Relaxed structures from a DFT study of La on Al's site in a stack of amorphous Al2O3 between Mo(110) electrodes with 6.2 more O per nm²

They can include metastable forms and reference structures, such as a clean host or a free molecule. Learned potentials proposed many of the starting structures, and made any amorphous part.

A periodic cell (Al65LaMo80O113), relaxed in r2SCAN:
259
Lattice="10.3305 0 0 -0.961 10.8722 0 -0.2995 -0.2662 28.168" pbc="T T T"
Mo 1.649 2.396 0
Mo 9.413 2.92 0.02
Mo 6.55 3.785 0.028
Mo 8.834 5.775 0.02
Mo 3.463 9.856 0.048
Mo 6.93 1.062 0.108
Mo 4.293 1.622 0.075
Mo 1.101 5.227 0.105
Mo 0.867 10.549 0.086
Mo 3.613 7.194 0.182
Mo 2.728 3.373 2.147
Mo -0.415 9.504 2.115
Mo 7.31 10.107 2.125
Mo 2.985 0.648 2.191
Mo 0.337 1.333 2.24
Mo 7.987 1.955 2.201
Mo 5.356 2.66 2.239
Mo 0.05 4.017 2.235
Mo 7.735 4.726 2.18
Mo 5.107 5.387 2.238
Mo 2.479 6.079 2.211
Mo -0.182 6.819 2.219
Mo 7.494 7.461 2.166
Mo 4.885 8.107 2.192
Mo 4.659 10.764 2.238
Mo 2.196 8.809 2.276
Mo 9.448 0.295 4.393
Mo 6.847 0.967 4.447
Mo 4.175 1.647 4.444
Mo 1.533 2.33 4.426
Mo 9.208 3.043 4.431
Mo 6.576 3.677 4.434
Mo 3.939 4.384 4.428
Mo 1.285 5.077 4.433
Mo 8.952 5.75 4.44
Mo 6.333 6.425 4.412
Mo 1.042 7.788 4.398
Mo 8.712 8.472 4.426
Mo 0.799 10.48 4.441
Mo 3.69 7.108 4.461
Mo 6.088 9.138 4.461
Mo 3.467 9.81 4.45
Mo 0.329 1.292 6.633
Mo 5.413 2.637 6.643
Mo 2.732 3.337 6.634
Mo 0.076 4.008 6.645
Mo 7.751 4.723 6.641
Mo 5.127 5.372 6.631
Mo 2.487 6.046 6.641
Mo -0.38 9.473 6.582
Mo 3.007 0.602 6.686
Mo 8.008 1.932 6.659
Mo -0.174 6.738 6.67
Mo 7.535 7.456 6.66
Mo 4.915 8.072 6.728
Mo 2.27 8.761 6.696
Mo 7.301 10.146 6.734
Mo 4.689 10.766 6.778
Mo 9.188 3.086 8.711
Mo 4.198 1.599 8.82
Mo 1.585 2.243 8.796
Mo 4.069 4.237 8.778
Mo 1.369 5.057 8.827
Mo 8.957 5.697 8.774
Mo 6.314 6.188 8.836
Mo 1.036 7.813 8.779
Mo 8.851 8.426 8.837
Mo 9.579 0.166 8.88
Mo 6.667 3.561 8.902
Mo 0.867 10.416 8.851
Mo 6.142 8.92 9.009
Mo 3.566 9.677 8.962
Mo 6.807 0.968 9.062
Mo 3.638 7.118 9.058
O -0.159 1.912 10.077
O 2.447 3.817 10.085
O 7.375 7.611 10.129
O 2.611 1.031 10.158
O -0.259 4.485 10.173
O 4.623 5.726 10.211
O 5.012 0.381 10.262
O 1.736 6.573 10.27
O 6.982 10.508 10.283
O 4.57 8.518 10.506
O 6.571 4.374 10.934
Al -0.133 3.109 11.374
Al 0.323 6.762 11.48
Al 3.704 0.483 11.596
O 7.225 1.704 11.565
Al 2.838 3.46 11.736
Al 5.29 5.268 11.838
Al 7.629 7.317 11.866
Al 8.191 0.322 11.97
O 8.996 6.271 12.019
Al 7.287 3.301 12.125
O 0.539 8.414 12.102
O 3.976 2.179 12.178
O 9.905 0.532 12.344
O 1.303 2.967 12.327
O 5.932 6.88 12.325
Al 4.621 8.228 12.398
O 8.195 8.886 12.425
O 8.977 3.587 12.54
Al -0.456 9.878 12.46
O 3.667 4.782 12.595
O 3.676 10.028 12.615
O 1.28 10.697 12.567
O 3.056 7.462 12.703
O 0.896 5.657 12.759
Al 2.057 9.001 12.905
O 6.021 3.937 13.321
Al 9.635 5.021 13.483
Al 2.501 5.933 13.472
O 6.591 10.586 13.558
Al 4.709 2.672 13.741
Al 7.807 9.413 14.082
Al 4.801 10.514 14.088
La 1.231 1.648 14.22
O 5.053 8.662 14.156
O 5.711 1.404 14.318
O 8.124 5.498 14.372
O -0.779 9.826 14.391
O 1.714 8.78 14.592
O 3.382 2.241 14.854
O 0.118 4.146 14.877
Al 6.747 4.453 14.926
O 2.358 5.669 15.133
O 7.418 8.06 15.09
O -0.225 7.026 15.434
O 7.966 3.186 15.451
Al 0.155 8.771 15.542
Al 8.379 6.677 15.627
O 3.695 10.527 15.572
O 5.898 5.958 15.666
Al 5.61 7.811 15.675
Al 2.825 9.087 15.926
Al 4.649 1.469 15.993
O 5.503 3.477 16.039
Al 0.86 5.615 16.064
Al 9.584 3.272 16.318
O 0.651 2.046 16.427
O 3.913 7.822 16.403
Al 7.045 2.73 16.916
O 1.359 9.375 16.867
O 6.322 9.197 17.027
O 6.108 1.21 17.114
O 9.206 9.166 17.066
O -0.449 4.801 17.203
Al 5.515 5.037 17.226
O 8.059 6.723 17.349
O 3.402 1.379 17.511
O 1.652 6.487 17.501
O 8.638 2.225 17.628
Al 7.75 8.416 17.725
Al 1.662 1.702 17.785
O 7.04 4.317 17.817
Al 3.495 6.743 17.755
O 3.81 4.869 17.923
Al 5.66 10.575 17.913
O 5.374 6.69 18.13
Al 0.191 9.607 18.092
Al 8.652 5.315 18.51
O 4.158 9.956 18.583
O 1.146 0.322 18.778
Al 4.127 0.524 18.887
O 1.633 3.029 18.968
Al 1.102 6.859 19.13
O 7.518 0.357 19.321
Al 8.408 1.983 19.34
Al 2.925 4.208 19.261
O 2.937 7.602 19.307
O -0.571 6.472 19.512
O 7.527 8.256 19.52
Al 6.226 6.896 19.637
O 0.327 8.657 19.563
O 9.221 3.875 19.734
O 7.428 5.708 19.939
O 5.089 1.386 20
O 2.223 10.368 19.986
O 2 5.509 20.085
Al 0.377 3.086 20.209
Al 3.412 9.104 20.155
O 9.867 1.494 20.343
O 7.125 2.78 20.319
Al 9.116 7.926 20.436
Al 0.562 10.554 20.523
O 3.774 3.546 20.664
Al 6.45 0.413 20.816
O 4.893 6.655 20.778
Al 7.72 4.337 20.95
Al 3.128 6.566 21.003
Al 5.429 2.832 21.06
O 4.771 9.64 21.158
O -0.933 9.799 21.335
O 2.594 8.112 21.716
Al 9.486 0.503 21.847
O 1.076 3.529 21.816
O 1.894 0.704 21.884
O 6.086 4.404 21.895
O 6.89 10.605 21.967
O 5.996 1.542 22.232
Al 2.86 3.804 22.217
O 9.061 7.529 22.222
O 8.849 4.711 22.309
Al 5.303 5.927 22.429
O 8.902 2.107 22.511
O 3.422 5.492 22.453
Al 5.878 9.19 22.462
O 6.282 7.484 22.671
Al -0.387 3.464 22.847
Al 2.958 0.86 23.219
Al 7.352 1.902 23.241
O 3.619 2.557 23.215
Al -1.019 9.147 23.164
Al 8.911 6.136 23.307
Al 2.207 8.55 23.368
O -0.203 0.114 23.537
O 2.842 10.182 23.682
O 0.503 8.582 23.894
O 5.329 9.188 24.163
O 7.089 3.281 24.318
O 0.029 5.785 24.297
O 5.154 5.913 24.328
O 0.134 3.028 24.429
O 7.907 8.962 24.356
O 7.601 6.124 24.459
O 7.32 0.808 24.628
O 2.504 7.3 24.619
Al 6.58 7.669 24.555
Al 0.458 1.266 24.752
O 2.184 1.293 24.775
O 2.557 4.313 24.872
Al 4.156 10.282 24.944
Al 6.451 4.789 25.047
Al 3.49 5.853 25.022
Al 3.519 2.654 25.154
Al 0.693 7.26 25.211
Al 7.541 10.506 25.224
O 4.816 1.136 25.334
Al 0.82 4.449 25.361
Al 6.278 2.143 25.498
O 5.1 3.572 25.72
O 9.888 0.451 26.015
O 1.188 5.961 26.466
O 6.583 7.704 26.453
O -0.356 8.078 26.473
O 4.162 9.457 26.495
O 4.067 5.867 26.743
O 7.039 4.952 26.804
O 7.305 2.277 26.941
O 0.37 3.453 26.857
O 6.788 10.368 26.906
O 2.978 2.611 26.954
Mo 8.393 7.884 27.878
Mo 5.893 6.325 27.955
Mo 5.694 8.896 27.97
Mo 9.395 0.217 28.075
Mo 3.857 4.201 28.108
Mo 0.708 7.487 28.164

A periodic cell (Al66Mo80O113), relaxed in r2SCAN:
259
Lattice="10.3305 0 0 -0.961 10.8722 0 -0.2995 -0.2662 28.168" pbc="T T T"
Mo 1.625 2.439 0.012
Mo 9.388 2.963 0.023
Mo 6.514 3.815 0.013
Mo 8.81 5.813 0.031
Mo 6.9 1.109 0.113
Mo 4.267 1.666 0.108
Mo 1.07 5.263 0.103
Mo 3.438 9.924 0.061
Mo 0.839 10.601 0.096
Mo 3.591 7.234 0.184
Mo -0.439 9.558 2.128
Mo 7.281 10.165 2.132
Mo 2.955 0.707 2.217
Mo 7.957 2.01 2.216
Mo 2.692 3.431 2.179
Mo 7.703 4.779 2.188
Mo 5.081 5.436 2.25
Mo 2.44 6.134 2.221
Mo -0.212 6.874 2.227
Mo 7.465 7.513 2.172
Mo 4.851 8.161 2.199
Mo 0.305 1.389 2.25
Mo 5.332 2.714 2.256
Mo 0.016 4.073 2.254
Mo 2.167 8.869 2.274
Mo 4.635 10.816 2.253
Mo 9.416 0.364 4.417
Mo 1.502 2.401 4.45
Mo 3.901 4.435 4.443
Mo 6.301 6.479 4.414
Mo 1.006 7.852 4.417
Mo 8.68 8.542 4.436
Mo 6.818 1.034 4.468
Mo 4.155 1.708 4.466
Mo 9.178 3.107 4.456
Mo 6.553 3.732 4.463
Mo 1.241 5.149 4.456
Mo 8.925 5.808 4.468
Mo 3.65 7.166 4.456
Mo 6.058 9.204 4.46
Mo 3.435 9.871 4.465
Mo 0.766 10.552 4.454
Mo 2.697 3.397 6.648
Mo 5.069 5.416 6.628
Mo 7.487 7.544 6.624
Mo -0.443 9.564 6.618
Mo 2.975 0.667 6.715
Mo 0.298 1.401 6.66
Mo 7.996 2.019 6.716
Mo 5.385 2.677 6.684
Mo 0.032 4.099 6.705
Mo 7.712 4.786 6.682
Mo 2.439 6.116 6.658
Mo -0.229 6.843 6.716
Mo 4.868 8.12 6.705
Mo 2.217 8.825 6.715
Mo 7.247 10.23 6.742
Mo 4.67 10.8 6.789
Mo 8.819 5.953 8.764
Mo 6.142 6.207 8.791
Mo 0.975 7.971 8.808
Mo 9.685 0.484 8.871
Mo 4.214 1.619 8.86
Mo 1.58 2.359 8.896
Mo 9.222 3.308 8.904
Mo 6.644 3.576 8.929
Mo 3.943 4.256 8.851
Mo 1.345 5.116 8.854
Mo 6.039 8.797 8.945
Mo 8.743 8.761 8.901
Mo 0.902 10.531 8.88
Mo 3.546 9.695 8.972
Mo 3.57 7.09 9.064
Mo 6.872 1.099 9.159
O 7.491 7.39 10.045
O -0.304 4.986 10.127
O 7.156 10.299 10.131
O 2.632 1.122 10.218
O 1.724 6.662 10.235
O 5.021 0.344 10.271
O -0.042 2.157 10.282
O 2.318 3.845 10.252
O 4.59 5.69 10.258
O 4.54 8.482 10.535
O 6.524 4.19 10.958
Al 0.231 6.522 11.373
O 7.292 1.451 11.468
Al 3.71 0.363 11.603
Al 2.738 3.23 11.824
Al 5.283 5.138 11.838
Al 7.589 7.237 11.818
Al 8.171 -0.041 11.878
Al -0.08 2.158 12.057
Al 7.305 3.071 12.062
O 8.92 6.191 12.142
O 0.44 8.193 12.099
O 9.881 0.434 12.248
O 4.005 2.05 12.17
O 5.917 6.774 12.305
O 8.014 8.903 12.31
Al 4.61 8.134 12.397
O 1.295 10.458 12.371
O 8.997 3.344 12.537
Al -0.394 9.783 12.475
O 3.67 4.585 12.634
O 3.687 9.907 12.624
O 0.885 5.483 12.692
O 3.067 7.298 12.719
Al 2.008 8.817 12.816
O 1.408 2.72 12.889
O 6.069 3.803 13.31
Al 9.562 4.889 13.358
Al 2.479 5.764 13.388
O 6.572 10.524 13.574
Al 4.684 2.645 13.684
Al 7.763 9.301 14.063
Al 4.775 10.434 14.08
O 5.062 8.567 14.152
O 5.616 1.339 14.304
O -0.824 9.604 14.278
O 8.146 5.343 14.406
O 1.732 8.627 14.534
Al 1.73 3.2 14.757
O 0.068 4.067 14.799
O 3.373 2.466 14.873
Al 6.769 4.314 14.916
O 2.251 5.069 15.015
O 7.413 7.925 15.047
O 7.986 3.034 15.427
O -0.189 6.936 15.418
Al 0.163 8.708 15.473
O 5.891 5.835 15.645
Al 8.404 6.574 15.59
Al 5.622 7.694 15.648
O 3.694 10.463 15.574
Al 2.835 9.006 15.861
Al 4.683 1.452 15.969
O 5.555 3.367 16.084
Al 0.803 5.569 16.099
O 0.957 2.301 16.214
Al 9.601 3.158 16.247
O 3.9 7.695 16.337
O 1.374 9.281 16.799
Al 7.108 2.619 16.915
O 6.34 9.103 16.998
O 9.219 9.113 16.989
O 6.169 1.11 17.083
O -0.44 4.706 17.148
Al 5.572 4.942 17.223
O 8.1 6.644 17.314
O 1.712 6.397 17.428
O 3.481 1.361 17.463
O 8.766 2.119 17.586
Al 1.746 1.703 17.659
Al 7.789 8.341 17.676
O 7.119 4.223 17.795
Al 3.565 6.687 17.763
O 3.858 4.808 17.9
Al 5.702 10.488 17.9
Al 0.213 9.57 18.016
O 5.425 6.627 18.102
Al 8.679 5.237 18.486
O 1.154 0.324 18.617
O 4.194 9.9 18.584
Al 4.171 0.481 18.842
O 1.679 2.975 18.92
Al 1.127 6.821 19.063
Al 2.966 4.155 19.24
O 7.565 0.315 19.293
Al 8.482 1.935 19.319
O 2.956 7.573 19.263
O 0.327 8.564 19.438
O -0.529 6.375 19.48
O 7.573 8.197 19.474
Al 6.269 6.853 19.618
O 9.263 3.785 19.699
O 7.456 5.643 19.898
O 2.184 10.339 19.889
O 5.114 1.344 19.973
O 2.042 5.474 20.024
Al 3.392 9.086 20.149
Al 0.441 3.044 20.185
O 9.969 1.423 20.321
O 7.162 2.73 20.279
Al 9.171 7.879 20.381
Al 1.505 -0.175 20.452
O 3.802 3.502 20.646
O 4.923 6.629 20.746
Al 6.484 0.384 20.79
Al 7.742 4.289 20.933
Al 5.456 2.793 21.033
Al 3.153 6.536 20.964
O 4.757 9.636 21.157
O -0.854 9.795 21.275
O 2.603 8.085 21.673
Al 9.504 0.473 21.832
O 1.986 0.78 21.816
O 1.105 3.525 21.789
O 6.108 4.376 21.86
O 6.924 10.556 21.926
O 6.04 1.52 22.206
Al 2.891 3.778 22.204
O 9.063 7.518 22.176
O 8.872 4.697 22.279
O 8.92 2.1 22.45
O 3.442 5.469 22.407
Al 5.313 5.902 22.419
Al 5.874 9.187 22.46
O 6.259 7.478 22.674
Al -0.359 3.451 22.824
Al -0.998 9.137 23.126
Al 2.991 0.864 23.207
Al 7.38 1.926 23.224
O 3.659 2.558 23.217
Al 8.917 6.126 23.282
Al 2.206 8.521 23.334
O -0.127 0.108 23.477
O 2.834 10.155 23.66
O 0.506 8.55 23.863
O 5.351 9.218 24.171
O 7.108 3.298 24.298
O 0.029 5.77 24.278
O 5.145 5.883 24.316
O 7.921 8.974 24.324
O 0.147 3.006 24.408
O 7.604 6.127 24.436
O 7.387 0.841 24.606
O 2.51 7.284 24.593
Al 6.599 7.678 24.552
Al 0.476 1.241 24.74
O 2.206 1.288 24.759
O 2.562 4.308 24.86
Al 4.123 10.253 24.95
Al 6.451 4.789 25.049
Al 3.491 5.846 25.039
Al 3.537 2.654 25.158
Al 0.689 7.25 25.202
Al 7.522 10.491 25.24
O 4.846 1.121 25.286
Al 0.822 4.441 25.352
Al 6.3 2.136 25.477
O 5.121 3.557 25.709
O 9.9 0.414 25.992
O 6.58 7.735 26.445
O 1.189 5.963 26.451
O -0.37 8.074 26.453
O 4.123 9.428 26.496
O 7.019 4.987 26.805
O 4.058 5.881 26.755
O 7.294 2.308 26.94
O 0.343 3.479 26.851
O 6.755 10.406 26.904
O 2.972 2.634 26.955
Mo 8.377 7.924 27.879
Mo 5.875 6.362 27.964
Mo 5.674 8.929 27.974
Mo 9.371 0.26 28.074
Mo 3.804 4.241 28.161
Mo 0.686 7.528 28.162

A periodic cell (Al65LaMo80O113), relaxed in HSE06:
259
Lattice="10.3305 0 0 -0.961 10.8722 0 -0.2995 -0.2662 28.168" pbc="T T T"
Mo 1.632 2.422 0.038
Mo 6.536 3.78 0.012
Mo 0.995 7.769 0.031
Mo 6.933 1.119 0.138
Mo 4.276 1.648 0.1
Mo 9.423 2.939 0.053
Mo 1.065 5.26 0.132
Mo 8.839 5.819 0.055
Mo 3.471 9.889 0.093
Mo 0.839 10.587 0.124
Mo 3.629 7.213 0.202
Mo -0.417 9.551 2.141
Mo 7.289 10.144 2.15
Mo 2.974 0.682 2.204
Mo 7.964 1.99 2.217
Mo 5.343 2.709 2.234
Mo 2.714 3.392 2.162
Mo 0.025 4.048 2.249
Mo 7.72 4.776 2.192
Mo 5.088 5.397 2.222
Mo 2.462 6.099 2.211
Mo -0.193 6.861 2.244
Mo 7.48 7.501 2.182
Mo 4.859 8.139 2.203
Mo 4.637 10.795 2.248
Mo 0.318 1.368 2.259
Mo 2.174 8.841 2.275
Mo 9.432 0.348 4.406
Mo 4.165 1.683 4.449
Mo 1.518 2.381 4.43
Mo 9.196 3.09 4.439
Mo 6.564 3.717 4.437
Mo 3.929 4.427 4.412
Mo 1.272 5.125 4.437
Mo 8.941 5.786 4.444
Mo 6.315 6.47 4.4
Mo 3.676 7.145 4.44
Mo 1.027 7.829 4.389
Mo 8.689 8.52 4.427
Mo 6.074 9.189 4.447
Mo 3.457 9.852 4.444
Mo 0.779 10.526 4.442
Mo 6.838 1.023 4.455
Mo 0.297 1.355 6.641
Mo 5.397 2.683 6.645
Mo 2.71 3.369 6.616
Mo 7.723 4.784 6.628
Mo 5.093 5.398 6.608
Mo 2.454 6.09 6.619
Mo 7.504 7.506 6.58
Mo -0.412 9.53 6.578
Mo 3.003 0.658 6.66
Mo 7.991 1.993 6.681
Mo 0.041 4.068 6.659
Mo -0.206 6.803 6.668
Mo 4.891 8.114 6.675
Mo 2.242 8.807 6.689
Mo 7.272 10.194 6.716
Mo 4.68 10.784 6.753
Mo 8.852 5.878 8.709
Mo 9.652 0.326 8.846
Mo 4.192 1.606 8.778
Mo 1.605 2.349 8.813
Mo 9.193 3.299 8.788
Mo 3.956 4.272 8.804
Mo 1.36 5.075 8.793
Mo 6.18 6.242 8.764
Mo 1.021 7.908 8.756
Mo 8.857 8.624 8.829
Mo 6.637 3.603 8.889
Mo 6.094 8.836 8.911
Mo 3.569 9.689 8.914
Mo 0.87 10.506 8.854
Mo 3.614 7.11 9.012
Mo 6.816 1.085 9.064
O -0.281 4.895 10.039
O 7.484 7.455 10.006
O 2.654 1.121 10.112
O -0.124 2.091 10.063
O 1.761 6.602 10.149
O 6.943 10.429 10.121
O 5.024 0.366 10.186
O 2.355 3.83 10.161
O 4.607 5.715 10.18
O 4.52 8.503 10.448
O 6.491 4.251 10.917
Al 0.265 6.479 11.332
O 7.281 1.596 11.439
Al 3.722 0.408 11.511
Al -0.404 9.751 11.582
Al 8.1 0.094 11.833
Al -0.223 2.229 11.795
Al 2.712 3.334 11.809
Al 5.252 5.203 11.808
Al 7.638 7.259 11.793
O 0.491 8.194 11.944
O 9.846 0.492 12.149
Al 7.284 3.194 12.067
O 8.955 6.18 12.066
O 3.953 2.081 12.176
O 5.917 6.847 12.234
O 8.222 8.903 12.235
O 1.226 10.52 12.261
Al 4.566 8.18 12.358
O 1.31 2.592 12.515
O 8.988 3.405 12.505
O 3.645 4.679 12.577
O 0.919 5.441 12.628
O 3.647 9.978 12.572
O 3.009 7.392 12.651
Al 1.93 8.868 12.793
O 6.044 3.831 13.305
Al 9.636 4.883 13.423
Al 2.465 5.851 13.405
O 6.573 10.428 13.432
Al 4.752 2.56 13.7
Al 7.92 9.375 13.968
Al 4.787 10.422 14.042
O 4.979 8.58 14.126
O 5.785 1.311 14.273
O 8.129 5.397 14.345
La 1.481 1.139 14.351
O 1.643 8.874 14.517
O -0.849 9.902 14.567
O 3.472 2.137 14.858
O 0.117 4.193 14.887
Al 6.781 4.355 14.914
O 7.415 8.01 14.947
O 2.32 5.738 15.076
O -0.246 7.019 15.418
O 8.018 3.107 15.453
O 3.696 10.477 15.539
Al 8.356 6.63 15.552
Al 5.625 7.759 15.623
Al 0.1 8.756 15.563
O 5.924 5.897 15.651
Al 2.819 9.02 15.844
Al 4.738 1.411 15.99
O 5.558 3.399 16.044
Al 0.841 5.604 16.026
Al 9.657 3.235 16.278
O 0.733 1.992 16.386
O 3.928 7.789 16.388
O 1.375 9.336 16.832
Al 7.116 2.672 16.923
O 6.369 9.129 17.01
O 6.178 1.136 17.103
O 9.246 9.085 17.14
O -0.406 4.746 17.219
Al 5.554 4.989 17.217
O 8.062 6.663 17.29
O 3.443 1.324 17.508
O 1.677 6.455 17.492
O 8.706 2.184 17.643
Al 3.519 6.708 17.745
Al 7.779 8.338 17.728
Al 1.7 1.663 17.788
O 7.075 4.261 17.814
O 3.838 4.824 17.91
Al 5.724 10.507 17.921
O 5.392 6.635 18.131
Al 0.253 9.555 18.115
Al 8.675 5.268 18.481
O 4.225 9.913 18.615
O 1.17 0.284 18.78
Al 4.178 0.477 18.876
O 1.666 2.987 18.976
Al 1.123 6.811 19.121
O 7.558 0.322 19.334
Al 8.448 1.95 19.35
Al 2.955 4.175 19.254
O 2.973 7.562 19.318
O -0.555 6.437 19.494
O 7.546 8.195 19.52
Al 6.247 6.841 19.633
O 0.364 8.605 19.59
O 9.252 3.842 19.758
O 7.455 5.659 19.922
O 2.244 10.324 19.95
O 5.124 1.361 19.987
O 2.032 5.474 20.083
Al 0.411 3.059 20.216
Al 3.44 9.074 20.165
O 7.163 2.743 20.328
O 9.899 1.474 20.384
Al 9.142 7.885 20.432
Al 0.593 10.547 20.535
O 3.801 3.511 20.664
Al 6.471 0.391 20.819
O 4.934 6.634 20.802
Al 7.76 4.306 20.949
Al 5.465 2.81 21.038
Al 3.16 6.544 20.998
O 4.772 9.634 21.195
O -0.905 9.793 21.347
O 2.626 8.085 21.734
O 1.095 3.5 21.828
Al 9.477 0.491 21.868
O 1.985 0.67 21.889
O 6.117 4.379 21.884
O 6.898 10.578 21.985
O 5.995 1.529 22.233
Al 2.886 3.776 22.206
O 9.054 7.519 22.235
O 8.866 4.701 22.34
O 3.434 5.462 22.447
Al 5.313 5.886 22.458
Al 5.869 9.19 22.503
O 8.876 2.103 22.552
O 6.234 7.479 22.759
Al -0.372 3.44 22.854
Al -0.999 9.152 23.164
Al 2.98 0.852 23.262
Al 7.311 1.937 23.273
O 3.609 2.569 23.277
Al 8.913 6.13 23.336
Al 2.216 8.534 23.379
O -0.161 0.124 23.526
O 2.852 10.163 23.73
O 0.511 8.567 23.908
O 5.375 9.242 24.227
O 5.129 5.801 24.347
O 0.144 3.032 24.448
O 6.972 3.296 24.363
O 0.017 5.793 24.356
O 7.934 8.988 24.377
O 7.597 6.136 24.494
O 2.505 7.289 24.638
Al 6.627 7.709 24.596
O 7.311 0.843 24.665
Al 0.448 1.259 24.769
O 2.176 1.28 24.807
O 2.562 4.311 24.955
Al 4.158 10.302 24.983
Al 6.452 4.818 25.129
Al 3.484 5.85 25.055
Al 3.477 2.637 25.208
Al 0.692 7.273 25.25
O 4.798 1.171 25.343
Al 7.5 10.51 25.261
Al 0.813 4.456 25.4
Al 6.271 2.142 25.571
O 9.865 0.448 26.023
O 5.115 3.578 25.992
O 1.195 5.985 26.517
O 6.596 7.738 26.492
O -0.355 8.097 26.517
O 4.167 9.517 26.547
O 4.088 5.92 26.767
O 0.346 3.471 26.897
O 7.072 4.996 26.867
O 7.353 2.302 26.969
O 2.94 2.613 26.999
O 6.78 10.4 26.956
Mo 8.408 7.913 27.921
Mo 5.899 6.382 27.991
Mo 5.69 8.927 28.002
Mo 9.385 0.271 28.086
Mo 3.884 4.243 28.061
